Relaxed structures from a DFT study of B at the Σ3 (112)[1-10] symmetric tilt grain boundary in fcc Cu

They can include metastable forms and reference structures, such as a clean host or a free molecule. Learned potentials proposed many of the starting structures, and made any amorphous part.

A periodic cell (BCu232), relaxed in r2SCAN with the first 20 atoms held:
233
Lattice="5.0567 6.1932 0 -5.0567 6.1932 0 0 0 42.5377" pbc="T T T"
Cu 0 0.061 0.922
Cu -1.264 4.151 0.874
Cu 1.264 4.15 0.874
Cu -2.528 6.254 0.922
Cu 0 6.254 0.922
Cu 2.528 6.254 0.922
Cu -1.264 10.344 0.874
Cu 1.264 10.344 0.874
Cu -2.529 3.63 40.982
Cu 0 3.63 40.982
Cu 2.529 3.63 40.982
Cu 0 9.823 40.982
Cu -3.793 5.758 41.424
Cu -1.264 5.758 41.424
Cu 1.264 5.758 41.424
Cu 3.793 5.758 41.424
Cu -1.264 1.926 42.401
Cu 1.264 1.926 42.401
Cu -1.264 8.119 42.401
Cu 1.264 8.119 42.401
Cu 0.002 2.325 2.02
Cu -2.527 8.518 2.02
Cu 0.001 8.518 2.02
Cu 2.53 8.518 2.02
Cu -3.791 6.572 2.951
Cu -1.262 6.572 2.951
Cu 1.266 6.572 2.952
Cu 3.794 6.572 2.951
Cu -2.526 4.487 3.235
Cu 0.003 4.487 3.234
Cu 2.531 4.487 3.234
Cu 0.003 10.68 3.235
Cu -1.262 2.521 4.202
Cu 1.266 2.52 4.202
Cu -1.262 8.714 4.202
Cu 1.267 8.713 4.201
Cu 0.001 0.466 5.019
Cu -2.527 6.659 5.019
Cu 0.001 6.659 5.02
Cu 2.53 6.659 5.02
Cu -1.264 4.595 5.547
Cu 1.265 4.595 5.546
Cu -1.264 10.788 5.547
Cu 1.265 10.788 5.546
Cu 0 2.557 6.384
Cu -2.529 8.75 6.384
Cu 0 8.75 6.383
Cu 2.529 8.75 6.383
Cu -3.794 6.677 7.142
Cu -1.265 6.677 7.142
Cu 1.263 6.677 7.142
Cu 3.792 6.677 7.143
Cu -2.531 4.616 7.786
Cu -0.002 4.616 7.787
Cu 2.525 4.616 7.787
Cu -0.002 10.809 7.787
Cu -1.267 2.56 8.563
Cu 1.262 2.559 8.565
Cu -1.267 8.753 8.563
Cu 1.262 8.753 8.562
Cu -0.003 0.49 9.3
Cu -2.532 6.683 9.3
Cu -0.003 6.684 9.3
Cu 2.525 6.684 9.3
Cu -1.268 4.622 9.993
Cu 1.259 4.622 9.995
Cu -1.27 10.815 9.993
Cu 1.259 10.815 9.993
Cu -0.006 2.56 10.744
Cu -2.532 8.753 10.745
Cu -0.004 8.754 10.743
Cu 2.523 8.754 10.743
Cu -3.799 6.688 11.475
Cu -1.269 6.688 11.474
Cu 1.259 6.687 11.475
Cu 3.786 6.688 11.474
Cu -2.535 4.625 12.184
Cu -0.007 4.625 12.187
Cu 2.522 4.624 12.187
Cu -0.007 10.818 12.184
Cu -1.273 2.563 12.928
Cu 1.257 2.562 12.927
Cu -1.269 8.756 12.928
Cu 1.257 8.755 12.927
Cu -0.01 0.498 13.653
Cu -2.534 6.691 13.653
Cu -0.008 6.691 13.656
Cu 2.52 6.691 13.656
Cu -1.274 4.627 14.372
Cu 1.256 4.628 14.374
Cu -1.272 10.82 14.372
Cu 1.255 10.819 14.366
Cu -0.011 2.564 15.112
Cu -2.535 8.757 15.112
Cu -0.007 8.755 15.117
Cu 2.517 8.755 15.117
Cu -3.803 6.693 15.826
Cu -1.272 6.693 15.838
Cu 1.255 6.695 15.842
Cu 3.781 6.693 15.837
Cu -2.544 4.628 16.549
Cu -0.006 10.821 16.55
Cu -0.013 4.631 16.555
Cu 2.52 4.631 16.555
Cu -1.281 2.566 17.304
Cu 1.253 2.566 17.294
Cu -1.27 8.759 17.304
Cu 1.253 8.761 17.32
Cu -0.009 0.507 18.003
Cu -2.544 6.701 18.003
Cu -0.011 6.697 18.026
Cu 2.515 6.697 18.027
Cu -1.296 4.63 18.724
Cu 1.251 4.625 18.725
Cu -1.259 10.823 18.726
Cu 1.251 10.835 18.736
Cu -0.018 2.565 19.486
Cu -2.539 8.76 19.487
Cu -0.008 8.758 19.521
Cu 2.508 8.758 19.522
Cu -3.808 6.718 20.19
Cu -1.304 6.707 20.178
Cu 1.249 6.675 20.213
Cu 3.802 6.707 20.179
Cu -2.566 4.633 20.933
Cu -0.092 4.607 20.881
Cu 2.59 4.609 20.883
Cu 0.009 10.826 20.932
Cu -1.296 2.563 21.735
Cu 1.248 2.618 21.728
Cu -1.264 8.756 21.733
Cu 1.248 8.769 21.761
Cu 0 0.521 22.342
B 1.247 5.114 22.315
Cu -2.564 6.715 22.341
Cu -0.065 6.715 22.336
Cu 2.558 6.716 22.336
Cu -2.561 4.051 23.325
Cu -0.002 10.244 23.325
Cu -0.077 3.978 23.379
Cu 2.57 3.979 23.381
Cu 1.248 5.946 24.267
Cu -3.809 5.955 24.277
Cu -1.301 5.953 24.285
Cu 3.795 5.953 24.285
Cu -0.017 1.841 24.623
Cu -2.543 8.034 24.624
Cu -0.022 8.066 24.553
Cu 2.52 8.066 24.553
Cu -1.295 3.814 25.548
Cu -1.265 10.006 25.548
Cu 1.248 10.015 25.528
Cu 1.248 3.807 25.553
Cu -0.014 5.869 26.349
Cu 2.513 5.869 26.349
Cu -2.546 5.866 26.363
Cu -0.012 12.059 26.364
Cu -1.281 1.734 26.897
Cu 1.251 1.735 26.91
Cu -1.273 7.926 26.897
Cu 1.251 7.932 26.858
Cu -2.548 3.767 27.725
Cu -0.017 3.771 27.724
Cu 2.52 3.77 27.724
Cu -0.007 9.959 27.725
Cu -3.804 5.835 28.486
Cu -1.277 5.834 28.479
Cu 1.253 5.835 28.471
Cu 3.781 5.834 28.479
Cu -0.012 1.7 29.13
Cu -2.536 7.893 29.13
Cu -0.006 7.892 29.119
Cu 2.514 7.892 29.118
Cu -1.277 3.749 29.903
Cu 1.254 3.75 29.901
Cu -1.272 9.943 29.903
Cu 1.254 9.943 29.908
Cu -2.537 5.813 30.64
Cu -0.009 5.814 30.633
Cu 2.518 5.814 30.633
Cu -0.01 12.007 30.64
Cu -1.275 1.679 31.327
Cu 1.256 1.679 31.33
Cu -1.269 7.872 31.327
Cu 1.256 7.872 31.328
Cu -2.535 3.735 32.086
Cu -0.008 3.735 32.082
Cu 2.521 3.735 32.082
Cu -0.009 9.928 32.085
Cu -3.799 5.794 32.81
Cu -1.27 5.794 32.808
Cu 1.258 5.795 32.807
Cu 3.785 5.794 32.809
Cu -0.007 1.661 33.515
Cu -2.533 7.854 33.515
Cu -0.005 7.854 33.516
Cu 2.522 7.854 33.516
Cu -1.269 3.718 34.271
Cu 1.259 3.719 34.27
Cu -1.27 9.911 34.271
Cu 1.259 9.911 34.271
Cu -2.533 5.776 34.984
Cu -0.004 5.777 34.984
Cu 2.524 5.777 34.984
Cu -0.005 11.97 34.985
Cu -1.268 1.646 35.695
Cu 1.261 1.646 35.692
Cu -1.268 7.839 35.694
Cu 1.261 7.839 35.694
Cu -2.532 3.702 36.47
Cu -0.003 3.702 36.47
Cu 2.525 3.702 36.47
Cu -0.003 9.895 36.47
Cu -3.795 5.756 37.156
Cu -1.267 5.756 37.155
Cu 1.262 5.757 37.155
Cu 3.79 5.757 37.155
Cu -0.001 1.63 37.861
Cu -2.53 7.823 37.861
Cu -0.001 7.823 37.862
Cu 2.527 7.822 37.862
Cu -1.265 3.683 38.689
Cu 1.263 3.683 38.69
Cu -1.265 9.876 38.69
Cu 1.263 9.876 38.69
Cu -2.529 5.732 39.311
Cu 0 5.732 39.31
Cu 2.528 5.732 39.311
Cu 0 11.926 39.311
Cu -1.263 1.612 40.016
Cu 1.265 1.612 40.017
Cu -1.264 7.806 40.016
Cu 1.265 7.806 40.017

A periodic cell (Cu232), relaxed in r2SCAN with the first 20 atoms held:
232
Lattice="5.0567 6.1932 0 -5.0567 6.1932 0 0 0 42.5377" pbc="T T T"
Cu 0 0.061 0.922
Cu -1.264 4.151 0.874
Cu 1.264 4.15 0.874
Cu -2.528 6.254 0.922
Cu 0 6.254 0.922
Cu 2.528 6.254 0.922
Cu -1.264 10.344 0.874
Cu 1.264 10.344 0.874
Cu -2.529 3.63 40.982
Cu 0 3.63 40.982
Cu 2.529 3.63 40.982
Cu 0 9.823 40.982
Cu -3.793 5.758 41.424
Cu -1.264 5.758 41.424
Cu 1.264 5.758 41.424
Cu 3.793 5.758 41.424
Cu -1.264 1.926 42.401
Cu 1.264 1.926 42.401
Cu -1.264 8.119 42.401
Cu 1.264 8.119 42.401
Cu 0.002 2.329 2.026
Cu -2.527 8.522 2.026
Cu 0.002 8.522 2.026
Cu 2.53 8.522 2.026
Cu -3.791 6.578 2.959
Cu -1.262 6.578 2.959
Cu 1.266 6.578 2.959
Cu 3.794 6.578 2.959
Cu -2.525 4.493 3.242
Cu 0.003 4.493 3.243
Cu 2.532 4.493 3.242
Cu 0.003 10.686 3.243
Cu -1.261 2.53 4.214
Cu 1.267 2.53 4.214
Cu -1.261 8.723 4.214
Cu 1.267 8.723 4.214
Cu 0.002 0.478 5.034
Cu -2.526 6.672 5.034
Cu 0.002 6.672 5.034
Cu 2.53 6.672 5.034
Cu -1.263 4.608 5.563
Cu 1.266 4.608 5.563
Cu -1.263 10.801 5.563
Cu 1.266 10.801 5.563
Cu 0.001 2.572 6.403
Cu -2.527 8.766 6.403
Cu 0.001 8.766 6.403
Cu 2.53 8.766 6.403
Cu -3.792 6.695 7.163
Cu -1.264 6.695 7.163
Cu 1.264 6.695 7.163
Cu 3.793 6.694 7.163
Cu -2.53 4.634 7.811
Cu -0.001 4.634 7.811
Cu 2.527 4.634 7.811
Cu -0.001 10.827 7.811
Cu -1.265 2.58 8.589
Cu 1.263 2.58 8.589
Cu -1.265 8.773 8.589
Cu 1.263 8.773 8.589
Cu -0.002 0.512 9.328
Cu -2.531 6.706 9.328
Cu -0.002 6.706 9.328
Cu 2.526 6.706 9.328
Cu -1.268 4.645 10.024
Cu 1.261 4.645 10.024
Cu 3.789 4.645 10.024
Cu 1.261 10.838 10.024
Cu -0.003 2.586 10.777
Cu -2.532 8.779 10.777
Cu -0.003 8.779 10.777
Cu 2.525 8.779 10.777
Cu -3.797 6.715 11.509
Cu -1.268 6.715 11.509
Cu 1.26 6.715 11.509
Cu 3.788 6.715 11.509
Cu -2.534 4.653 12.222
Cu -0.005 4.653 12.222
Cu 2.523 4.653 12.222
Cu -0.005 10.847 12.222
Cu -1.269 2.593 12.968
Cu 1.259 2.593 12.968
Cu -1.269 8.786 12.968
Cu 1.259 8.786 12.968
Cu -0.006 0.531 13.695
Cu -2.534 6.724 13.695
Cu -0.006 6.724 13.695
Cu 2.522 6.724 13.695
Cu -3.799 4.661 14.412
Cu -1.271 4.661 14.412
Cu 1.257 4.661 14.412
Cu 3.786 4.661 14.412
Cu -0.007 2.599 15.164
Cu -2.535 8.792 15.164
Cu -0.007 8.792 15.164
Cu 2.521 8.792 15.164
Cu -3.801 6.731 15.882
Cu -1.272 6.731 15.882
Cu 1.256 6.731 15.882
Cu 3.785 6.731 15.882
Cu -2.537 4.666 16.596
Cu -0.009 4.666 16.596
Cu 2.52 4.666 16.596
Cu -0.009 10.86 16.596
Cu -1.273 2.605 17.371
Cu 1.255 2.605 17.371
Cu -1.273 8.799 17.371
Cu 1.255 8.799 17.371
Cu -0.01 0.549 18.063
Cu -2.538 6.742 18.063
Cu -0.01 6.742 18.063
Cu 2.519 6.742 18.063
Cu -3.803 4.672 18.771
Cu -1.275 4.672 18.771
Cu 1.254 4.672 18.771
Cu 3.782 4.672 18.771
Cu -0.011 2.614 19.6
Cu -2.539 8.807 19.6
Cu -0.011 8.807 19.6
Cu 2.517 8.807 19.6
Cu -3.804 6.757 20.228
Cu -1.276 6.757 20.228
Cu 1.253 6.757 20.228
Cu 3.781 6.757 20.228
Cu -2.541 4.679 20.932
Cu -0.012 4.679 20.932
Cu 2.516 4.679 20.932
Cu -0.012 10.872 20.932
Cu -1.276 2.658 21.905
Cu 1.252 2.658 21.905
Cu -1.276 8.851 21.905
Cu 1.252 8.851 21.905
Cu -0.011 0.527 22.349
Cu -2.54 6.72 22.349
Cu -0.011 6.721 22.349
Cu 2.517 6.721 22.349
Cu -2.54 4.367 23.323
Cu -0.011 4.367 23.323
Cu 2.517 4.368 23.323
Cu -0.012 10.561 23.323
Cu -0.015 2.136 24.313
Cu -2.543 8.33 24.313
Cu -0.015 8.33 24.313
Cu 2.513 8.33 24.313
Cu -3.805 6.226 24.395
Cu -1.277 6.227 24.395
Cu 1.252 6.227 24.395
Cu 3.78 6.227 24.395
Cu -1.279 3.947 25.482
Cu 1.25 3.947 25.482
Cu -1.279 10.14 25.482
Cu 1.25 10.14 25.482
Cu -2.543 5.88 26.429
Cu -0.015 5.88 26.429
Cu 2.514 5.88 26.429
Cu -0.015 12.073 26.429
Cu -1.28 1.775 26.681
Cu 1.248 1.775 26.681
Cu -1.28 7.968 26.681
Cu 1.248 7.968 26.681
Cu -2.544 3.728 27.669
Cu -0.016 3.728 27.669
Cu 2.513 3.728 27.669
Cu -0.016 9.921 27.669
Cu -3.807 5.774 28.499
Cu -1.279 5.774 28.499
Cu 1.25 5.774 28.499
Cu 3.778 5.774 28.499
Cu -0.013 1.648 29.01
Cu -2.542 7.841 29.01
Cu -0.013 7.841 29.01
Cu 2.515 7.841 29.01
Cu -1.277 3.68 29.859
Cu 1.251 3.68 29.859
Cu -1.277 9.873 29.859
Cu 1.251 9.873 29.859
Cu -2.54 5.752 30.624
Cu -0.012 5.752 30.624
Cu 2.517 5.752 30.624
Cu -0.012 11.945 30.624
Cu -1.274 1.621 31.26
Cu 1.254 1.621 31.26
Cu -1.274 7.814 31.26
Cu 1.254 7.814 31.26
Cu -2.538 3.675 32.049
Cu -0.01 3.675 32.049
Cu 2.519 3.675 32.049
Cu -0.01 9.868 32.049
Cu -3.801 5.743 32.786
Cu -1.273 5.743 32.786
Cu 1.256 5.743 32.786
Cu 3.784 5.743 32.786
Cu -0.007 1.613 33.473
Cu -2.535 7.806 33.473
Cu -0.007 7.806 33.473
Cu 2.521 7.806 33.473
Cu -1.271 3.674 34.243
Cu 1.257 3.674 34.243
Cu -1.271 9.867 34.243
Cu 1.257 9.867 34.243
Cu -2.534 5.738 34.963
Cu -0.006 5.738 34.963
Cu 2.523 5.738 34.963
Cu -0.006 11.931 34.963
Cu -1.268 1.611 35.667
Cu 1.26 1.611 35.667
Cu -1.269 7.804 35.667
Cu 1.26 7.804 35.667
Cu -2.532 3.672 36.449
Cu -0.004 3.672 36.449
Cu 2.524 3.672 36.449
Cu -0.004 9.865 36.449
Cu -3.795 5.731 37.141
Cu -1.267 5.731 37.141
Cu 1.261 5.731 37.141
Cu 3.79 5.731 37.141
Cu -0.002 1.609 37.846
Cu -2.53 7.802 37.846
Cu -0.002 7.802 37.846
Cu 2.527 7.802 37.846
Cu -1.265 3.668 38.676
Cu 1.263 3.668 38.676
Cu -1.265 9.862 38.676
Cu 1.263 9.862 38.676
Cu -2.529 5.721 39.305
Cu -0.001 5.721 39.304
Cu 2.528 5.721 39.305
Cu -0.001 11.914 39.304
Cu -1.264 1.607 40.01
Cu 1.265 1.607 40.01
Cu -1.263 7.8 40.01
Cu 1.265 7.8 40.01

A periodic cell (BCu232), relaxed in r2SCAN with the first 20 atoms held:
233
Lattice="5.0567 6.1932 0 -5.0567 6.1932 0 0 0 42.5377" pbc="T T T"
Cu 0 0.061 0.922
Cu -1.264 4.151 0.874
Cu 1.264 4.15 0.874
Cu -2.528 6.254 0.922
Cu 0 6.254 0.922
Cu 2.528 6.254 0.922
Cu -1.264 10.344 0.874
Cu 1.264 10.344 0.874
Cu -2.529 3.63 40.982
Cu 0 3.63 40.982
Cu 2.529 3.63 40.982
Cu 0 9.823 40.982
Cu -3.793 5.758 41.424
Cu -1.264 5.758 41.424
Cu 1.264 5.758 41.424
Cu 3.793 5.758 41.424
Cu -1.264 1.926 42.401
Cu 1.264 1.926 42.401
Cu -1.264 8.119 42.401
Cu 1.264 8.119 42.401
Cu 0.001 2.326 2.02
Cu -2.527 8.519 2.02
Cu 0.002 8.519 2.019
Cu 2.53 8.52 2.02
Cu -3.791 6.574 2.951
Cu -1.263 6.574 2.952
Cu 1.266 6.574 2.952
Cu 3.794 6.574 2.952
Cu -2.526 4.49 3.232
Cu 0.003 4.49 3.232
Cu 2.531 4.49 3.232
Cu 0.003 10.682 3.232
Cu -1.262 2.525 4.201
Cu 1.266 2.525 4.201
Cu -1.262 8.718 4.2
Cu 1.266 8.718 4.2
Cu 0.001 0.472 5.02
Cu -2.527 6.666 5.02
Cu 0.001 6.666 5.02
Cu 2.53 6.666 5.02
Cu -1.263 4.601 5.544
Cu 1.264 4.601 5.544
Cu -1.264 10.794 5.544
Cu 1.265 10.794 5.544
Cu 0 2.565 6.384
Cu -2.528 8.758 6.383
Cu 0 8.758 6.382
Cu 2.528 8.758 6.383
Cu -3.794 6.686 7.142
Cu -1.265 6.686 7.142
Cu 1.263 6.686 7.142
Cu 3.792 6.686 7.143
Cu -2.53 4.625 7.784
Cu -0.003 4.625 7.785
Cu 2.525 4.625 7.784
Cu -0.003 10.818 7.784
Cu -1.268 2.569 8.564
Cu 1.262 2.569 8.564
Cu -1.267 8.762 8.563
Cu 1.261 8.763 8.563
Cu -0.004 0.501 9.301
Cu -2.531 6.694 9.3
Cu -0.003 6.693 9.301
Cu 2.524 6.694 9.3
Cu -1.269 4.633 9.993
Cu 1.259 4.632 9.993
Cu -1.27 10.826 9.989
Cu 1.26 10.826 9.989
Cu -0.005 2.572 10.745
Cu -2.532 8.766 10.746
Cu -0.005 8.765 10.745
Cu 2.521 8.766 10.746
Cu -3.797 6.7 11.473
Cu -1.27 6.7 11.476
Cu 1.258 6.7 11.476
Cu 3.785 6.7 11.473
Cu -2.536 4.637 12.184
Cu -0.007 4.638 12.185
Cu 2.522 4.637 12.184
Cu -0.007 10.829 12.177
Cu -1.273 2.575 12.929
Cu 1.259 2.575 12.929
Cu -1.269 8.767 12.934
Cu 1.255 8.767 12.934
Cu -0.008 0.511 13.643
Cu -2.534 6.704 13.655
Cu -0.008 6.706 13.659
Cu 2.518 6.704 13.654
Cu -1.275 4.643 14.369
Cu 1.258 4.643 14.369
Cu 3.788 4.64 14.364
Cu 1.251 10.834 14.363
Cu -0.009 2.578 15.111
Cu -2.533 8.772 15.121
Cu -0.01 8.774 15.136
Cu 2.513 8.772 15.121
Cu -3.806 6.714 15.819
Cu -1.273 6.71 15.843
Cu 1.253 6.71 15.843
Cu 3.785 6.713 15.82
Cu -2.558 4.643 16.54
Cu -0.012 4.638 16.54
Cu 2.535 4.643 16.541
Cu -0.011 10.848 16.552
Cu -1.281 2.579 17.303
Cu 1.255 2.58 17.304
Cu -1.271 8.771 17.338
Cu 1.246 8.772 17.34
Cu -0.014 0.539 18.007
Cu -2.567 6.721 17.994
Cu -0.014 6.688 18.03
Cu 2.54 6.721 17.995
Cu -1.355 4.621 18.697
Cu 1.327 4.623 18.699
Cu -1.254 10.841 18.748
Cu 1.228 10.841 18.748
Cu -0.015 2.632 19.545
Cu -2.527 8.771 19.551
Cu -0.015 8.783 19.58
Cu 2.497 8.771 19.553
B -0.016 5.131 20.129
Cu -3.827 6.729 20.157
Cu -1.329 6.73 20.153
Cu 1.296 6.73 20.152
Cu 3.794 6.728 20.158
Cu -1.265 10.262 21.142
Cu 1.233 10.262 21.141
Cu -1.339 3.996 21.195
Cu 1.307 3.996 21.197
Cu -2.564 5.971 22.102
Cu -0.016 5.964 22.084
Cu 2.532 5.97 22.103
Cu -0.016 12.165 22.095
Cu -1.281 1.858 22.438
Cu 1.251 1.858 22.439
Cu -1.285 8.084 22.367
Cu 1.257 8.084 22.367
Cu -0.015 10.032 23.345
Cu -2.558 3.831 23.364
Cu -0.015 3.824 23.37
Cu 2.528 3.83 23.365
Cu -3.81 5.883 24.18
Cu -1.278 5.886 24.166
Cu 1.249 5.886 24.166
Cu 3.782 5.882 24.181
Cu -0.013 1.751 24.726
Cu -2.537 7.944 24.713
Cu -0.013 7.949 24.674
Cu 2.512 7.944 24.713
Cu -1.281 3.787 25.541
Cu 1.256 3.787 25.541
Cu -1.27 9.976 25.542
Cu 1.245 9.977 25.541
Cu -2.541 5.85 26.295
Cu -0.011 5.851 26.288
Cu 2.517 5.85 26.295
Cu -0.011 12.044 26.303
Cu -1.276 1.716 26.947
Cu 1.256 1.716 26.947
Cu -1.27 7.908 26.936
Cu 1.249 7.908 26.935
Cu -2.541 3.766 27.718
Cu -0.01 3.767 27.717
Cu 2.52 3.766 27.719
Cu -0.01 9.959 27.724
Cu -1.273 5.831 28.45
Cu 1.254 5.831 28.45
Cu -3.801 5.831 28.456
Cu 3.782 5.831 28.456
Cu -0.008 1.695 29.149
Cu -2.534 7.889 29.146
Cu -0.008 7.889 29.148
Cu 2.517 7.889 29.146
Cu -1.272 3.751 29.896
Cu 1.256 3.752 29.897
Cu -1.273 9.945 29.899
Cu 1.257 9.945 29.9
Cu -2.535 5.812 30.626
Cu -0.007 5.812 30.624
Cu 2.52 5.812 30.626
Cu -0.007 12.005 30.628
Cu -1.272 1.677 31.337
Cu 1.259 1.677 31.337
Cu -1.27 7.871 31.338
Cu 1.258 7.871 31.338
Cu -2.534 3.735 32.081
Cu -0.006 3.735 32.08
Cu 2.522 3.735 32.081
Cu -0.006 9.928 32.08
Cu -3.798 5.793 32.805
Cu -1.27 5.793 32.804
Cu 1.259 5.793 32.804
Cu 3.787 5.793 32.805
Cu -0.005 1.661 33.517
Cu -2.533 7.854 33.52
Cu -0.005 7.854 33.519
Cu 2.524 7.854 33.52
Cu -1.268 3.718 34.269
Cu 1.26 3.718 34.269
Cu -1.268 9.911 34.269
Cu 1.26 9.911 34.269
Cu -2.532 5.776 34.982
Cu -0.003 5.776 34.982
Cu 2.525 5.776 34.982
Cu -0.003 11.969 34.983
Cu -1.266 1.645 35.695
Cu 1.261 1.645 35.695
Cu -1.267 7.838 35.695
Cu 1.261 7.838 35.695
Cu -2.531 3.702 36.468
Cu -0.002 3.702 36.468
Cu 2.526 3.702 36.468
Cu -0.002 9.895 36.469
Cu -3.794 5.756 37.155
Cu -1.266 5.756 37.154
Cu 1.263 5.756 37.155
Cu 3.791 5.756 37.155
Cu -0.001 1.63 37.862
Cu -2.529 7.823 37.861
Cu -0.001 7.823 37.862
Cu 2.528 7.823 37.861
Cu -1.265 3.683 38.689
Cu 1.264 3.683 38.689
Cu -1.265 9.876 38.689
Cu 1.264 9.876 38.689
Cu -2.528 5.733 39.31
Cu 0 5.732 39.31
Cu 2.528 5.732 39.31
Cu 0 11.925 39.31
Cu -1.263 1.612 40.016
Cu 1.265 1.612 40.016
Cu -1.263 7.805 40.016
Cu 1.266 7.806 40.016
